Relaxed structures from a DFT study of these cases:
- an O vacancy near the interface of amorphous SiO2 on amorphous InGaZnO4
- an O vacancy with added N near the interface of amorphous SiO2 on amorphous InGaZnO4

They can include metastable forms and reference structures, such as a clean host or a free molecule. Learned potentials proposed many of the starting structures, and made any amorphous part.

A periodic cell (Ga20In20NO149Si35Zn20, charge +3, net moment 2 μB), relaxed in HSE06:
245
Lattice="11 0 0 0 11 0 0 0 26.3236" pbc="T T T"
O 6.893 4.581 0.02
Si 9.37 10.114 0.041
O 7.675 10.012 0.141
O 4.752 10.344 0.091
O 9.848 0.562 0.419
Zn 8.931 2.153 0.519
Zn 0.485 5.842 0.507
O 1.584 7.522 0.512
O 6.795 1.938 0.564
Ga 6.313 0.178 0.704
O 2.149 2.531 0.72
O 4.688 3.777 0.655
O 2.109 10.448 0.817
In 5.426 5.843 0.935
O 9.59 6.071 0.989
O 6.704 7.485 1.1
O 10.048 9.064 1.106
In 8.678 7.634 1.844
Ga 0.928 8.803 1.84
Zn 3.033 3.911 1.94
O 9.161 3.285 2.074
In 1.893 1.049 2.163
O 1.115 4.807 2.159
O 6.033 10.85 2.471
Zn 4.568 9.479 2.607
O 4.325 5.492 2.694
Ga 10.754 3.689 2.82
O 2.691 8.53 2.813
O 10.975 7.592 3.096
O 0.706 10.33 3.13
Zn 7.861 2.559 3.212
O 6.021 2.933 3.247
O 3.482 0.001 3.35
O 0.538 2.124 3.38
O 3.178 2.588 3.412
O 8.173 8.619 3.599
Zn 3.659 7.076 3.713
Ga 5.552 4.601 3.809
Zn 0.844 6.007 3.789
Zn 7.45 10.387 3.752
O 7.011 5.714 3.876
In 5.008 1.292 3.981
O 8.543 0.98 4.109
Ga 2.22 9.888 4.113
O 5.114 8.338 4.195
O 10.373 4.644 4.433
In 10.605 0.684 4.581
Zn 6.843 7.517 4.724
In 9.948 8.254 4.771
O 2.397 6.236 4.951
Ga 2.457 2.24 5.081
O 6.248 0.03 5.226
In 8.44 5.051 5.279
O 1.648 0.603 5.423
O 4.773 4.674 5.489
O 7.318 3.344 5.67
O 2.536 9.094 5.696
O 10.085 10.026 5.722
O 8.588 7.037 5.826
Zn 5.088 9.49 5.829
O 4.131 1.891 5.872
In 7.899 1.332 6.192
O 10.066 1.96 6.225
O 1.819 3.623 6.171
Zn 10.845 3.756 6.211
Ga 3.104 4.978 6.228
O 0.183 7.179 6.172
Ga 1.933 7.563 6.482
Ga 5.702 3.645 6.754
O 6.187 8.096 6.815
In 2.003 10.563 7.238
O 9.434 4.879 7.267
O 3.132 6.435 7.405
O 4.217 10.254 7.438
O 6.134 1.926 7.474
Ga 9.973 6.722 7.5
Ga 4.498 1.088 7.567
Zn 9.873 10.022 7.631
O 6.499 5.036 7.781
Zn 5.274 6.649 7.802
O 7.88 10.744 7.757
O 3.972 3.967 7.923
Ga 7.447 8.878 7.882
Zn 10.442 1.792 8.196
O 9.164 8.254 8.242
O 1.695 8.662 8.209
O 0.297 0.05 8.394
O 2.781 1.329 8.362
O 8.561 2.303 8.405
Ga 7.99 4.099 8.508
Ga 2.449 3.137 8.591
O 0.62 3.333 8.772
O 0.34 6.238 8.836
Ga 7.03 1.235 9.08
O 4.423 7.621 9.348
In 2.283 6.972 9.405
O 5.156 0.691 9.537
In 4.75 9.647 9.483
O 6.763 8.919 9.612
Ga 10.826 4.719 9.711
O 6.642 3.199 9.787
Zn 4.946 4.172 9.88
O 8.964 4.891 9.919
Zn 0.901 9.584 9.858
O 3.204 3.168 10.388
O 2.95 10.079 10.617
O 7.739 0.603 10.718
In 3.188 1.125 10.663
O 10.223 10.121 10.707
O 3.458 5.735 10.755
In 8.285 9.492 10.842
O 6.218 5.766 10.914
Ga 4.867 6.933 11.044
O 1.397 8.028 11.1
Ga 7.992 5.731 11.292
O 9.798 2.439 11.377
In 7.754 2.601 11.404
O 0.565 4.946 11.421
Ga 10.456 0.752 11.502
O 1.233 1.197 11.591
O 8.944 7.237 11.716
Zn 2.493 4.412 11.838
O 4.772 8.466 12.065
In 0.091 6.938 12.295
O 6 2.569 12.625
Zn 10.35 3.861 12.633
O 8.148 4.369 12.572
In 2.739 9.112 12.571
O 3.688 1.01 12.789
O 7.55 9.477 12.794
O 9.914 0.083 13.258
Si 5.082 1.494 13.441
O 2.929 6.275 13.477
Ga 5.771 9.187 13.51
Zn 7.929 0.233 13.595
In 1.636 1.455 13.598
O 2.571 3.397 13.56
N 2.125 7.179 13.606
Zn 8.516 7.928 13.577
O 10.412 8.454 13.639
O 5.965 0.18 13.717
O 10.39 5.549 13.739
O 1.344 10.323 13.775
O 10.888 2.587 14.122
Si 10.777 9.948 14.079
In 6.937 3.725 14.198
O 8.209 2.03 14.324
O 6.666 7.754 14.396
O 4.128 9.345 14.467
O 4.787 2.524 14.743
Si 3.34 3.311 14.984
Si 9.596 2.488 15.084
O 6.287 5.242 15.248
Si 9.84 5.475 15.24
O 8.626 6.567 15.41
O 9.124 4.013 15.478
Si 6.963 6.651 15.553
O 10.323 10.086 15.624
O 3.415 4.75 15.669
O 2.48 2.154 15.833
Si 4.138 9.777 16.039
O 9.885 1.558 16.348
O 0.05 5.617 16.256
O 5.467 10.659 16.304
O 2.82 10.66 16.384
O 7.985 10.797 16.62
Si 9.584 0.003 16.726
O 6.546 7.201 16.993
O 4.247 8.537 17.04
Si 2.615 1.081 17.128
Si 6.58 0.172 17.343
Si 3.556 4.929 17.291
O 6.394 1.776 17.548
O 4.57 3.724 17.577
O 2.038 4.799 17.832
Si 0.544 5.441 17.777
Si 5.197 7.508 17.842
O 4.265 6.205 17.922
O 1.284 1.154 17.995
O 3.87 1.352 18.094
O 10.148 10.682 18.183
Si 5.091 2.402 18.292
O 0.562 6.946 18.352
O 10.512 4.484 18.559
O 6.458 10.506 18.793
Si 0.094 0.713 19.013
O 10.16 1.979 19.349
O 5.731 8.058 19.265
O 2.598 8.097 19.632
O 5.426 2.78 19.811
Si 10.329 3.504 19.837
Si 1.162 7.365 19.781
Si 5.854 9.548 19.939
O 0.67 0 20.319
O 4.334 9.91 20.363
O 3.15 3.946 20.482
O 0.178 8.399 20.53
O 1.384 6.008 20.613
O 0.661 3.519 20.733
O 9.048 3.976 20.709
Si 4.695 3.743 20.887
Si 3.347 8.76 20.916
O 5.309 5.242 20.953
Si 1.805 4.552 21.14
Si 0.691 9.729 21.319
O 6.714 9.709 21.278
O 4.104 7.578 21.72
O 2.209 9.459 21.823
Si 5.08 6.357 22.112
O 4.836 3.014 22.307
Si 8.78 3.927 22.303
O 6.535 6.952 22.412
O 7.463 3.058 22.617
O 10.771 9.987 22.589
O 1.99 4.705 22.724
O 8.954 8.061 22.817
Si 6.723 10.342 22.79
O 6.043 0.806 22.859
O 10.137 3.385 22.987
O 8.588 5.413 22.966
Si 6.078 2.384 23.123
O 8.291 10.606 23.11
Si 7.926 6.883 23.191
O 4.434 5.582 23.403
Si 9.449 9.522 23.354
Si 2.975 5.068 23.935
O 6.048 9.357 23.852
Si 10.579 3.47 24.543
O 5.814 2.744 24.676
O 2.399 6.355 24.749
O 0.755 2.397 24.803
O 3.012 3.718 24.841
O 7.653 6.927 24.801
O 9.764 9.48 24.931
O 2.983 0.938 25.133
O 10.9 4.963 25.128
O 2.862 9.108 25.08
O 9.143 3.216 25.295
Si 2.254 2.389 25.425
In 6.245 8.438 25.611
In 8.725 5.286 25.656
Si 2.789 7.601 25.71
Si 3.164 10.497 25.896
Si 5.994 3.218 26.2
O 4.338 7.313 26.204

A periodic cell (Ga20In20NO149Si35Zn20, charge +2, net moment 1 μB), relaxed in HSE06:
245
Lattice="11 0 0 0 11 0 0 0 26.3236" pbc="T T T"
O 6.888 4.576 0.02
O 7.673 9.999 0.146
Si 9.366 10.091 0.055
O 9.854 0.543 0.405
Zn 8.944 2.136 0.499
Zn 0.469 5.826 0.543
O 1.559 7.52 0.511
O 6.797 1.924 0.554
O 4.684 3.757 0.639
Ga 6.306 0.166 0.704
O 2.149 2.538 0.718
O 2.173 10.479 0.82
In 5.397 5.825 0.939
O 9.571 6.06 0.986
O 6.678 7.463 1.084
O 10.025 9.041 1.125
In 8.642 7.607 1.845
Ga 0.894 8.741 1.892
O 9.119 3.291 2.039
Zn 2.996 3.901 1.976
In 1.881 1.039 2.168
O 1.075 4.787 2.185
O 5.99 10.807 2.455
O 4.284 5.457 2.687
Zn 4.54 9.438 2.666
Ga 10.706 3.665 2.824
O 2.657 8.497 2.832
Zn 7.81 2.532 3.147
O 10.932 7.533 3.097
O 0.681 10.288 3.123
O 5.966 2.888 3.217
O 0.456 2.068 3.322
O 3.116 2.543 3.425
O 3.459 10.969 3.371
O 8.12 8.58 3.588
Zn 3.619 7.036 3.742
Zn 7.415 10.35 3.739
Ga 5.508 4.553 3.813
O 6.96 5.671 3.873
Zn 0.782 5.958 3.872
In 4.975 1.258 4.004
O 8.494 0.962 4.052
Ga 2.183 9.879 4.133
O 5.08 8.293 4.223
O 10.315 4.585 4.446
In 10.555 0.67 4.579
Zn 6.801 7.47 4.76
In 9.896 8.226 4.757
O 2.369 6.197 4.97
Ga 2.439 2.2 5.123
O 6.221 10.979 5.219
In 8.376 4.994 5.296
O 1.59 0.569 5.429
O 4.698 4.58 5.462
O 7.233 3.299 5.656
O 2.542 9.07 5.694
O 9.98 10.011 5.68
O 8.553 6.99 5.796
O 4.099 1.804 5.894
Zn 5.032 9.44 5.884
In 7.822 1.296 6.138
O 1.753 3.601 6.131
O 0.159 7.146 6.109
O 9.956 1.917 6.24
Zn 10.789 3.705 6.264
Ga 3.069 4.943 6.272
Ga 1.903 7.548 6.488
Ga 5.631 3.619 6.778
O 6.172 8.062 6.834
O 9.372 4.842 7.261
In 2.018 10.527 7.269
O 3.142 6.449 7.402
O 6.11 1.898 7.501
Ga 9.957 6.678 7.457
O 4.206 10.196 7.5
Ga 4.489 1.021 7.624
Zn 9.902 9.975 7.599
O 6.436 5.062 7.72
O 7.86 10.741 7.735
O 3.871 3.922 7.872
Zn 5.221 6.69 7.931
Ga 7.451 8.851 7.867
Zn 10.343 1.746 8.224
O 9.175 8.232 8.168
O 1.611 8.627 8.159
O 0.269 0.037 8.378
O 2.753 1.294 8.361
O 8.495 2.323 8.542
Ga 2.375 3.092 8.613
Ga 7.864 4.12 8.556
O 0.534 3.298 8.716
O 0.33 6.168 8.733
Ga 7.056 1.072 9.028
In 2.261 6.949 9.39
O 4.37 7.614 9.501
O 5.154 0.654 9.551
Ga 10.731 4.706 9.647
O 6.833 8.896 9.593
In 4.821 9.599 9.722
O 6.519 3.371 9.806
Zn 4.807 4.223 9.936
O 8.872 4.972 9.903
Zn 0.854 9.547 9.868
O 3.09 3.096 10.392
O 3.455 5.556 10.546
O 2.858 10.069 10.624
O 7.67 0.558 10.723
In 3.143 1.091 10.659
O 10.18 10.133 10.693
In 8.282 9.428 10.911
O 1.277 7.973 10.984
O 6.129 5.902 11.201
In 7.68 2.601 11.297
Ga 7.914 5.79 11.331
Ga 4.644 6.926 11.334
O 9.713 2.388 11.392
O 0.443 4.876 11.352
Ga 10.431 0.736 11.51
O 1.198 1.194 11.601
O 8.942 7.266 11.742
Zn 2.396 4.46 11.818
O 5.015 8.849 11.893
In 0.141 6.872 12.261
O 8.154 4.355 12.54
O 5.98 2.587 12.601
Zn 10.254 3.853 12.598
In 2.885 9.25 12.623
N 3.217 7.145 12.745
O 3.703 0.96 12.795
O 2.273 6.272 12.947
O 7.713 9.541 12.916
O 10.006 0.09 13.302
Si 5.09 1.499 13.43
Ga 5.879 9.279 13.483
In 1.607 1.486 13.584
O 2.578 3.373 13.556
Zn 8.619 7.929 13.616
O 10.564 8.427 13.65
O 6.035 0.24 13.734
Zn 8.015 0.307 13.651
O 10.387 5.553 13.731
O 1.425 10.351 13.838
O 10.885 2.639 14.115
In 6.926 3.752 14.137
Si 10.86 9.935 14.099
O 6.672 7.745 14.336
O 8.223 2.085 14.394
O 4.23 9.39 14.488
O 4.791 2.529 14.734
Si 3.352 3.327 14.97
Si 9.628 2.539 15.117
Si 9.871 5.508 15.239
O 6.345 5.241 15.271
O 8.657 6.613 15.389
Si 6.984 6.679 15.511
O 9.187 4.054 15.555
O 3.456 4.796 15.61
O 10.368 10.058 15.642
O 2.502 2.227 15.892
Si 4.208 9.835 16.046
O 0.088 5.71 16.244
O 9.972 1.562 16.338
O 5.534 10.711 16.327
O 2.89 10.722 16.385
O 8.049 10.837 16.638
Si 9.653 0.014 16.723
O 6.579 7.259 16.95
Si 2.67 1.131 17.146
O 4.283 8.605 17.065
Si 3.601 4.975 17.233
Si 6.648 0.222 17.358
O 4.603 3.762 17.537
O 6.459 1.826 17.559
O 2.085 4.857 17.791
Si 0.59 5.495 17.753
Si 5.244 7.552 17.817
O 4.313 6.245 17.875
O 1.354 1.167 18.044
O 3.93 1.397 18.111
O 10.21 10.701 18.188
Si 5.143 2.458 18.273
O 0.605 6.989 18.359
O 10.564 4.527 18.539
O 6.523 10.548 18.806
Si 0.134 0.742 19.024
O 5.785 8.085 19.248
O 10.194 2.017 19.324
O 2.643 8.136 19.636
O 5.48 2.854 19.788
Si 10.362 3.542 19.811
Si 1.21 7.398 19.786
Si 5.909 9.572 19.93
O 0.66 0.044 20.361
O 4.39 9.938 20.359
O 3.175 3.95 20.476
O 0.227 8.427 20.544
O 1.44 6.037 20.608
O 0.686 3.552 20.717
O 9.081 4.008 20.688
Si 4.723 3.774 20.878
Si 3.39 8.804 20.917
O 5.308 5.282 20.955
Si 1.837 4.573 21.13
O 6.767 9.715 21.272
Si 0.725 9.758 21.338
O 4.13 7.62 21.734
O 2.255 9.517 21.816
Si 5.091 6.386 22.122
O 4.875 3.025 22.288
Si 8.807 3.943 22.284
O 6.553 6.964 22.412
O 7.496 3.062 22.59
O 10.817 9.974 22.627
O 2.009 4.718 22.715
O 6.083 0.811 22.847
O 8.976 8.064 22.815
Si 6.767 10.346 22.785
O 10.163 3.404 22.974
O 8.601 5.423 22.952
Si 6.112 2.391 23.108
O 8.334 10.614 23.11
Si 7.942 6.892 23.195
O 4.44 5.606 23.408
Si 9.477 9.516 23.369
O 6.095 9.349 23.834
Si 2.979 5.09 23.937
Si 10.588 3.476 24.537
O 5.844 2.751 24.657
O 2.387 6.378 24.733
O 0.767 2.406 24.793
O 3.015 3.74 24.839
O 7.662 6.927 24.801
O 9.768 9.453 24.946
O 2.997 0.96 25.112
O 10.899 4.963 25.138
O 2.847 9.119 25.078
O 9.146 3.204 25.272
Si 2.264 2.404 25.426
In 6.221 8.444 25.612
In 8.717 5.273 25.656
Si 2.767 7.614 25.714
Si 3.184 10.516 25.877
Si 5.997 3.209 26.193
O 4.314 7.312 26.208
O 4.79 10.344 26.319

A periodic cell (Ga20In20NO149Si35Zn20, charge +1), relaxed in HSE06:
245
Lattice="11 0 0 0 11 0 0 0 26.3236" pbc="T T T"
O 4.775 10.312 0.012
Si 9.328 10.099 0.081
O 7.64 9.969 0.2
O 9.776 0.566 0.403
O 6.717 1.891 0.41
Zn 0.453 5.804 0.547
O 1.568 7.496 0.53
Zn 8.841 2.157 0.554
O 4.66 3.761 0.56
Ga 6.277 0.153 0.735
O 2.168 2.511 0.715
O 2.159 10.454 0.832
In 5.403 5.794 0.915
O 9.548 6.053 0.953
O 6.643 7.459 1.107
O 10.031 9.063 1.145
In 8.633 7.62 1.788
Ga 0.926 8.736 1.905
Zn 2.994 3.869 1.969
O 9.037 3.23 2.145
In 1.906 1.022 2.197
O 1.042 4.74 2.177
O 6.023 10.762 2.495
O 4.297 5.402 2.672
Zn 4.592 9.384 2.747
Ga 10.667 3.62 2.834
O 2.723 8.466 2.86
O 10.973 7.516 3.102
O 0.737 10.262 3.131
O 5.952 2.788 3.207
O 0.422 2.019 3.293
O 3.108 2.528 3.446
Zn 7.829 2.517 3.419
O 3.498 10.939 3.387
O 8.144 8.556 3.562
Zn 3.645 6.971 3.75
Ga 5.51 4.464 3.792
O 6.997 5.545 3.84
Zn 0.789 5.913 3.845
Zn 7.416 10.308 3.837
In 5.031 1.165 4.08
O 8.508 0.875 4.219
Ga 2.223 9.853 4.163
O 5.119 8.198 4.32
O 10.312 4.565 4.455
In 10.598 0.63 4.612
Zn 6.835 7.364 4.626
In 9.882 8.168 4.757
O 2.373 6.164 4.967
Ga 2.521 2.189 5.165
O 6.197 10.844 5.318
O 1.668 0.557 5.419
In 8.356 4.953 5.376
O 4.746 4.573 5.457
O 7.261 3.178 5.611
O 2.553 9.033 5.734
O 10.248 9.906 5.706
O 8.458 6.981 5.772
O 4.18 1.78 5.947
O 0.101 7.077 6.127
Zn 5.106 9.257 6.053
O 1.815 3.562 6.204
Zn 10.844 3.691 6.221
In 7.905 1.25 6.335
O 10.081 1.897 6.258
Ga 3.127 4.966 6.313
Ga 1.842 7.505 6.442
Ga 5.62 3.556 6.802
O 6.117 7.965 7.229
O 9.452 4.822 7.27
In 1.992 10.525 7.265
O 2.882 6.397 7.479
Ga 9.961 6.658 7.534
O 6.116 1.86 7.622
Zn 9.933 9.911 7.612
O 4.214 10.106 7.627
Ga 4.526 0.934 7.709
O 6.623 4.889 7.715
O 8.015 10.631 7.715
O 3.931 3.947 7.802
Ga 7.458 8.88 8.034
O 1.514 8.692 8.196
O 2.77 1.249 8.328
Zn 10.419 1.73 8.261
O 9.17 8.169 8.26
O 0.278 0.023 8.416
O 8.538 2.236 8.407
Ga 2.462 3.053 8.46
Zn 5.752 6.499 8.505
Ga 8.008 4.018 8.603
O 0.637 3.272 8.785
O 0.303 6.21 8.827
Ga 6.96 1.37 9.33
In 2.155 7.09 9.35
O 5.098 0.654 9.689
Ga 10.821 4.673 9.67
O 4.211 7.4 9.748
In 4.732 9.526 9.741
O 6.807 9.063 9.773
O 8.999 4.893 9.931
O 6.788 3.208 9.962
Zn 0.888 9.672 9.957
O 3.201 3.062 10.267
O 6.442 6.238 10.458
Zn 5.078 3.623 10.637
O 2.85 10.075 10.72
O 7.753 0.692 10.854
In 3.14 1.076 10.879
O 10.325 10.331 10.879
In 8.361 9.666 11.009
O 1.403 7.999 11.122
Ga 8.042 5.832 11.248
O 0.615 4.989 11.32
O 9.844 2.542 11.431
Ga 5.02 6.87 11.419
Zn 2.276 4.045 11.631
O 4.061 5.103 11.576
O 9.035 7.295 11.733
Ga 10.608 0.907 11.819
In 7.827 2.604 11.822
O 1.317 1.624 11.929
O 4.817 8.619 12.076
O 5.719 2.502 12.245
In 0.165 6.925 12.382
Zn 10.611 3.856 12.647
O 7.642 4.596 12.561
In 2.72 8.937 12.752
N 4.545 5.61 12.919
O 3.624 1.148 12.979
O 7.645 9.502 12.955
O 9.97 0.089 13.414
O 2.174 6.878 13.43
Si 5.12 1.557 13.468
O 5.957 0.178 13.627
O 2.356 4.154 13.562
Zn 8.574 7.906 13.614
Ga 5.793 9.254 13.584
O 10.268 5.509 13.653
O 10.482 8.431 13.719
O 1.414 10.233 13.757
Zn 7.943 0.214 13.892
In 6.022 4.261 13.921
Si 3.046 5.596 13.93
In 1.892 1.906 14.001
O 8.247 2.12 14.017
O 10.886 2.672 14.153
Si 10.878 9.932 14.154
O 6.616 7.733 14.401
O 4.092 9.238 14.522
O 5.162 2.562 14.695
Si 9.495 2.567 14.984
Si 9.79 5.474 15.197
O 8.68 6.676 15.377
O 9.12 4.049 15.53
O 3.511 5.674 15.469
O 6.415 5.306 15.566
Si 7.028 6.749 15.634
O 10.4 10.076 15.711
O 2.142 1.947 15.958
O 0.056 5.722 16.14
Si 4.08 9.677 16.101
O 9.731 1.579 16.231
O 5.409 10.584 16.264
O 7.914 10.803 16.425
O 2.769 10.479 16.555
Si 9.522 0.038 16.663
O 4.402 3.725 17.038
Si 3.639 5.125 17.004
O 6.711 7.42 17.059
O 4.273 8.433 17.089
Si 6.527 0.191 17.238
Si 2.485 0.972 17.162
O 6.31 1.783 17.39
O 2.13 4.989 17.587
Si 0.611 5.535 17.636
Si 4.965 2.529 17.943
Si 5.314 7.492 17.885
O 3.795 1.416 18.019
O 4.522 6.096 17.956
O 1.27 0.913 18.219
O 9.914 10.78 18.192
O 0.589 7.016 18.286
O 10.636 4.554 18.478
O 6.502 10.521 18.705
Si 10.925 0.716 19.06
O 10.099 2.087 19.277
O 5.775 8.077 19.326
O 5.357 3.11 19.404
O 2.622 8.118 19.6
Si 1.179 7.395 19.727
Si 10.363 3.595 19.752
Si 5.898 9.607 19.89
O 4.37 9.967 20.302
O 3.13 3.999 20.442
O 0.271 0.04 20.471
O 0.194 8.408 20.504
O 1.373 6.034 20.559
O 0.666 3.531 20.688
Si 4.712 3.854 20.669
O 9.127 4.131 20.672
O 5.257 5.369 20.864
Si 3.355 8.844 20.855
Si 1.79 4.582 21.097
O 6.75 9.787 21.236
Si 0.632 9.735 21.335
O 4.07 7.681 21.741
O 2.208 9.614 21.691
O 4.985 3.009 22.014
Si 5.019 6.416 22.07
Si 8.836 3.977 22.257
O 6.487 6.958 22.42
O 7.555 3.044 22.515
O 1.93 4.734 22.691
O 10.861 9.806 22.729
O 8.91 8.045 22.828
Si 6.787 10.375 22.763
O 6.104 0.836 22.859
Si 6.132 2.432 22.985
O 10.168 3.43 22.982
O 8.553 5.418 22.999
O 8.369 10.617 23.059
Si 7.867 6.887 23.208
O 4.372 5.583 23.328
Si 9.451 9.476 23.392
O 6.14 9.373 23.828
Si 2.928 5.072 23.897
O 5.8 2.881 24.51
Si 10.577 3.45 24.552
O 2.368 6.349 24.738
O 0.744 2.368 24.811
O 2.976 3.705 24.783
O 7.596 6.924 24.816
O 9.682 9.424 24.979
O 2.987 0.929 25.116
O 10.9 4.937 25.149
O 2.833 9.094 25.084
O 9.141 3.184 25.297
Si 2.251 2.377 25.419
In 8.704 5.264 25.61
In 6.188 8.455 25.614
Si 2.761 7.585 25.713
Si 3.17 10.488 25.889
Si 5.959 3.212 26.082
O 4.313 7.285 26.185
O 6.886 4.55 26.308

A periodic cell (Ga20In20NO149Si35Zn20, net moment 1 μB), relaxed in HSE06:
245
Lattice="11 0 0 0 11 0 0 0 26.3236" pbc="T T T"
Si 9.314 10.084 0.092
O 7.624 9.971 0.176
O 9.755 0.556 0.402
O 6.718 1.903 0.409
O 1.557 7.502 0.525
Zn 8.846 2.159 0.59
O 4.65 3.767 0.559
Zn 0.435 5.812 0.596
Ga 6.278 0.164 0.719
O 2.175 2.511 0.724
O 2.159 10.467 0.815
In 5.393 5.805 0.916
O 9.527 6.058 0.991
O 6.646 7.462 1.115
O 9.996 9.052 1.168
In 8.615 7.61 1.87
Ga 0.933 8.718 1.927
Zn 2.996 3.881 1.984
In 1.913 1.013 2.2
O 9.05 3.225 2.182
O 1.047 4.735 2.194
O 6.046 10.777 2.477
O 4.319 5.41 2.675
Zn 4.616 9.386 2.748
Ga 10.688 3.607 2.867
O 2.723 8.467 2.851
O 10.977 7.484 3.093
O 0.753 10.255 3.119
O 5.99 2.833 3.191
O 0.438 2.001 3.305
O 3.121 2.535 3.444
O 3.512 10.939 3.36
Zn 7.856 2.496 3.471
O 8.164 8.552 3.652
Ga 5.548 4.504 3.798
Zn 3.663 6.992 3.763
O 7.011 5.604 3.928
Zn 0.801 5.902 3.909
Zn 7.412 10.302 3.853
In 5.038 1.199 4.023
O 8.554 0.841 4.239
Ga 2.237 9.856 4.169
O 5.141 8.211 4.283
O 10.356 4.521 4.5
In 10.636 0.619 4.65
In 9.951 8.163 4.776
O 2.417 6.133 4.946
Zn 6.843 7.395 4.855
Ga 2.557 2.199 5.177
O 6.168 10.885 5.271
O 1.734 0.556 5.399
In 8.408 4.941 5.382
O 4.756 4.569 5.46
O 7.297 3.161 5.589
O 2.624 9.012 5.718
O 10.547 9.84 5.714
O 8.589 6.955 5.822
O 4.253 1.874 5.907
Zn 5.066 9.312 5.993
O 0.188 7.017 6.107
O 10.107 1.861 6.305
O 1.866 3.556 6.262
Zn 10.87 3.654 6.331
Ga 3.15 4.975 6.296
In 7.93 1.252 6.358
Ga 1.89 7.525 6.528
Ga 5.645 3.518 6.743
O 6.239 7.954 6.98
O 9.453 4.789 7.283
In 2 10.482 7.26
O 2.992 6.376 7.457
Ga 10.018 6.625 7.513
O 8.181 10.517 7.454
O 6.127 1.834 7.607
Zn 10.044 9.825 7.593
O 4.248 10.148 7.576
Ga 4.501 0.969 7.653
O 6.595 4.903 7.67
O 3.991 3.884 7.901
Ga 7.533 8.859 7.906
O 2.739 1.26 8.173
O 1.588 8.619 8.191
Zn 10.358 1.655 8.337
O 9.222 8.126 8.259
O 8.482 2.229 8.445
Zn 5.73 6.63 8.405
O 0.312 10.98 8.449
Ga 2.388 3.017 8.455
Ga 7.965 4.029 8.6
O 0.557 3.253 8.742
O 0.371 6.162 8.789
Ga 6.802 1.489 9.402
In 2.301 6.967 9.409
O 4.356 7.641 9.514
O 6.851 9.139 9.609
O 5.021 0.719 9.682
Ga 10.788 4.678 9.66
In 4.751 9.624 9.737
Zn 4.818 4.079 9.822
O 6.617 3.31 9.928
O 8.957 4.887 9.919
Zn 0.92 9.644 9.989
O 3.105 3.016 10.253
O 6.336 6.173 10.396
O 3.518 5.545 10.574
O 2.84 10.133 10.744
O 7.664 0.725 10.831
In 8.346 9.698 10.915
O 10.307 10.343 10.865
In 3.159 1.124 11.009
O 1.401 7.989 11.102
Ga 7.948 5.832 11.21
O 0.531 4.972 11.33
Ga 4.819 6.755 11.306
O 9.777 2.501 11.442
Zn 2.361 4.286 11.521
O 8.991 7.268 11.678
In 7.748 2.648 11.81
Ga 10.592 0.893 11.857
O 1.29 1.583 12
O 4.756 8.542 12.041
O 5.735 2.482 12.351
In 0.124 6.914 12.352
Zn 10.552 3.842 12.623
O 7.638 4.62 12.564
In 2.696 8.923 12.728
O 7.583 9.485 12.832
N 4.598 5.723 13.041
O 3.621 1.135 13.077
O 9.938 0.049 13.428
O 2.137 6.888 13.442
Si 5.134 1.538 13.55
O 2.464 4.189 13.462
Zn 8.508 7.889 13.535
Ga 5.758 9.206 13.523
O 5.941 0.13 13.681
O 10.255 5.5 13.665
O 10.399 8.39 13.703
Zn 7.92 0.202 13.779
O 1.372 10.134 13.765
In 5.977 4.222 13.886
Si 3.061 5.649 13.938
In 1.91 2.041 14
O 8.242 2.1 14.016
O 10.871 2.695 14.155
Si 10.838 9.876 14.156
O 6.636 7.735 14.381
O 4.091 9.214 14.52
O 5.147 2.537 14.786
Si 9.48 2.551 14.983
Si 9.765 5.456 15.201
O 8.657 6.648 15.407
O 9.103 4.027 15.547
O 6.371 5.297 15.533
O 3.4 5.675 15.514
Si 7.008 6.727 15.616
O 10.364 10.024 15.716
O 2.114 2.007 15.97
Si 4.066 9.692 16.083
O 9.736 1.548 16.22
O 0.034 5.697 16.154
O 5.388 10.594 16.293
O 2.756 10.517 16.508
O 7.9 10.787 16.478
Si 9.509 0.012 16.661
Si 3.589 5.133 17.035
O 6.658 7.412 17.032
Si 2.476 0.999 17.139
O 4.38 3.75 17.072
O 4.227 8.459 17.098
Si 6.513 0.199 17.254
O 6.307 1.795 17.405
O 2.092 4.975 17.651
Si 0.573 5.525 17.651
Si 4.955 2.536 17.94
Si 5.274 7.508 17.87
O 3.787 1.424 18.008
O 4.468 6.121 17.974
O 1.274 0.92 18.216
O 9.928 10.764 18.189
O 0.548 7.009 18.3
O 10.594 4.552 18.5
O 6.472 10.55 18.735
Si 10.931 0.707 19.05
O 10.096 2.071 19.287
O 5.753 8.09 19.312
O 5.342 3.099 19.415
O 2.591 8.117 19.607
Si 1.149 7.39 19.733
Si 10.346 3.579 19.765
Si 5.872 9.611 19.895
O 4.344 9.962 20.321
O 0.284 0.034 20.465
O 3.119 4.004 20.462
O 0.167 8.402 20.518
O 1.351 6.035 20.574
O 0.652 3.529 20.699
Si 4.702 3.847 20.675
O 9.11 4.102 20.691
O 5.259 5.357 20.87
Si 3.332 8.832 20.861
Si 1.774 4.584 21.106
O 6.726 9.779 21.245
Si 0.616 9.731 21.339
O 4.054 7.664 21.736
O 2.188 9.591 21.712
O 4.976 3.002 22.022
Si 5.012 6.408 22.07
Si 8.823 3.966 22.276
O 6.476 6.957 22.423
O 7.547 3.027 22.539
O 1.913 4.737 22.7
O 10.836 9.82 22.728
O 8.901 8.039 22.835
Si 6.763 10.363 22.771
O 6.084 0.827 22.875
Si 6.117 2.424 22.997
O 10.156 3.433 23.011
O 8.538 5.413 22.997
O 8.344 10.604 23.078
Si 7.856 6.881 23.212
O 4.364 5.576 23.328
Si 9.436 9.472 23.404
O 6.113 9.358 23.829
Si 2.917 5.077 23.901
O 5.783 2.882 24.518
Si 10.566 3.464 24.58
O 2.365 6.362 24.732
O 0.735 2.382 24.834
O 2.966 3.714 24.79
O 7.586 6.92 24.818
O 9.684 9.414 24.988
O 2.981 0.94 25.102
O 2.831 9.101 25.077
O 10.887 4.955 25.173
O 9.136 3.196 25.332
Si 2.247 2.384 25.429
In 8.698 5.28 25.642
In 6.189 8.458 25.625
Si 2.753 7.595 25.712
Si 3.168 10.499 25.878
Si 5.951 3.219 26.088
O 4.305 7.294 26.187
O 6.873 4.561 26.309
O 4.774 10.327 26.318
